Relaxed structures: Fm-3m LuS(100) on Im-3m Nb(100)

4 cells of LuS(100) on 5 of Nb(100), with [01-1] along [02-1]; the film is strained by −2.5% and −2.5% in the plane and +0.4% along its normal. The learned potential PET-MAD placed the film on the substrate, for up to three pairs of terminations. DFT then relaxed up to 6 Å on each side of the interface, with the rest of the substrate held and the rest of the film rigid, and the same atoms of each slab alone.

The interface (20 Lu, 35 Nb and 20 S atoms), relaxed in r2SCAN+rVV10:
75
Lattice="3.2942 6.5885 0 -6.5885 3.2942 0 0 0 38.4" pbc="T T F"
Nb -3.298 3.288 7.667
Nb -0.003 3.288 7.667
Nb -3.298 6.582 7.667
Nb -0.003 6.582 7.667
Nb 3.291 6.583 7.667
Nb -1.649 1.645 9.132
Nb -4.943 4.939 9.132
Nb -1.649 4.939 9.132
Nb 1.646 4.939 9.132
Nb -1.649 8.233 9.132
Nb 0 0.001 10.793
Nb -3.294 3.295 10.793
Nb 0.001 3.295 10.793
Nb -3.294 6.589 10.793
Nb 0.001 6.589 10.793
Nb -1.647 1.647 12.456
Nb -4.941 4.941 12.456
Nb -1.647 4.941 12.456
Nb 1.647 4.941 12.456
Nb -1.647 8.236 12.456
Nb -3.265 3.275 14.094
Nb 0.018 3.325 14.094
Nb -3.316 6.557 14.093
Nb -0.033 6.609 14.093
Nb -0.001 0.001 14.169
Nb -1.584 1.681 15.745
Nb -4.913 4.877 15.748
Nb -1.649 4.944 15.669
Nb 1.613 5.01 15.745
Nb -1.717 8.207 15.747
Nb -0.007 0.006 17.294
Nb -3.038 3.098 17.349
Nb 0.198 3.558 17.349
Nb -3.497 6.335 17.348
Nb -0.261 6.793 17.348
S -1.651 4.947 18.659
S -3.299 1.654 19.555
S 1.643 3.302 19.556
S -0.006 0.006 19.848
Lu -0.899 2.488 19.853
Lu -4.113 4.196 19.851
Lu 0.807 5.7 19.855
Lu -2.404 7.409 19.852
Lu -3.3 1.655 22.335
Lu 1.641 3.302 22.335
Lu -1.652 4.949 22.415
Lu -0.005 0.008 22.467
S -0.827 2.473 22.468
S -4.128 4.123 22.467
S 0.823 5.776 22.469
S -2.48 7.425 22.468
S -0.006 0.009 25.098
S -3.301 1.656 25.098
Lu -0.83 2.479 25.098
S 1.641 3.303 25.098
Lu -4.124 4.126 25.098
S -1.653 4.95 25.098
Lu 0.817 5.774 25.098
Lu -2.477 7.421 25.098
S -0.83 2.479 27.736
S -4.125 4.126 27.736
S 0.817 5.773 27.736
S -2.478 7.42 27.736
Lu -0.007 0.008 27.813
Lu -3.301 1.655 27.813
Lu 1.64 3.302 27.813
Lu -1.654 4.949 27.813
Lu -0.829 2.477 30.304
Lu -4.123 4.124 30.304
Lu 0.818 5.771 30.304
Lu -2.476 7.418 30.304
S -0.005 0.007 30.672
S -3.299 1.654 30.672
S 1.642 3.301 30.672
S -1.652 4.948 30.672

The strained slab of Fm-3m LuS(100) alone (20 Lu and 20 S atoms), relaxed in r2SCAN+rVV10:
40
Lattice="3.2942 6.5885 0 -6.5885 3.2942 0 0 0 25.6" pbc="T T F"
S -0.008 0.012 7.26
S -3.302 1.659 7.26
S 1.639 3.306 7.26
S -1.655 4.953 7.26
Lu -0.831 2.482 7.674
Lu -4.126 4.13 7.674
Lu 0.816 5.777 7.674
Lu -2.478 7.424 7.674
Lu -0.008 0.012 10.09
Lu -3.302 1.659 10.09
Lu 1.639 3.307 10.09
Lu -1.655 4.954 10.09
S -0.832 2.483 10.192
S -4.126 4.13 10.192
S 0.816 5.777 10.192
S -2.479 7.424 10.192
S -0.008 0.013 12.803
S -3.302 1.66 12.803
Lu -0.832 2.483 12.803
S 1.639 3.307 12.803
Lu -4.126 4.13 12.803
S -1.655 4.954 12.803
Lu 0.815 5.778 12.803
Lu -2.479 7.425 12.803
S -0.832 2.483 15.44
S -4.127 4.13 15.44
S 0.815 5.777 15.44
S -2.479 7.425 15.44
Lu -0.009 0.012 15.517
Lu -3.303 1.659 15.517
Lu 1.639 3.306 15.517
Lu -1.656 4.953 15.517
Lu -0.831 2.481 18.009
Lu -4.125 4.128 18.009
Lu 0.816 5.775 18.009
Lu -2.478 7.422 18.009
S -0.007 0.011 18.376
S -3.301 1.658 18.376
S 1.64 3.305 18.376
S -1.654 4.952 18.376
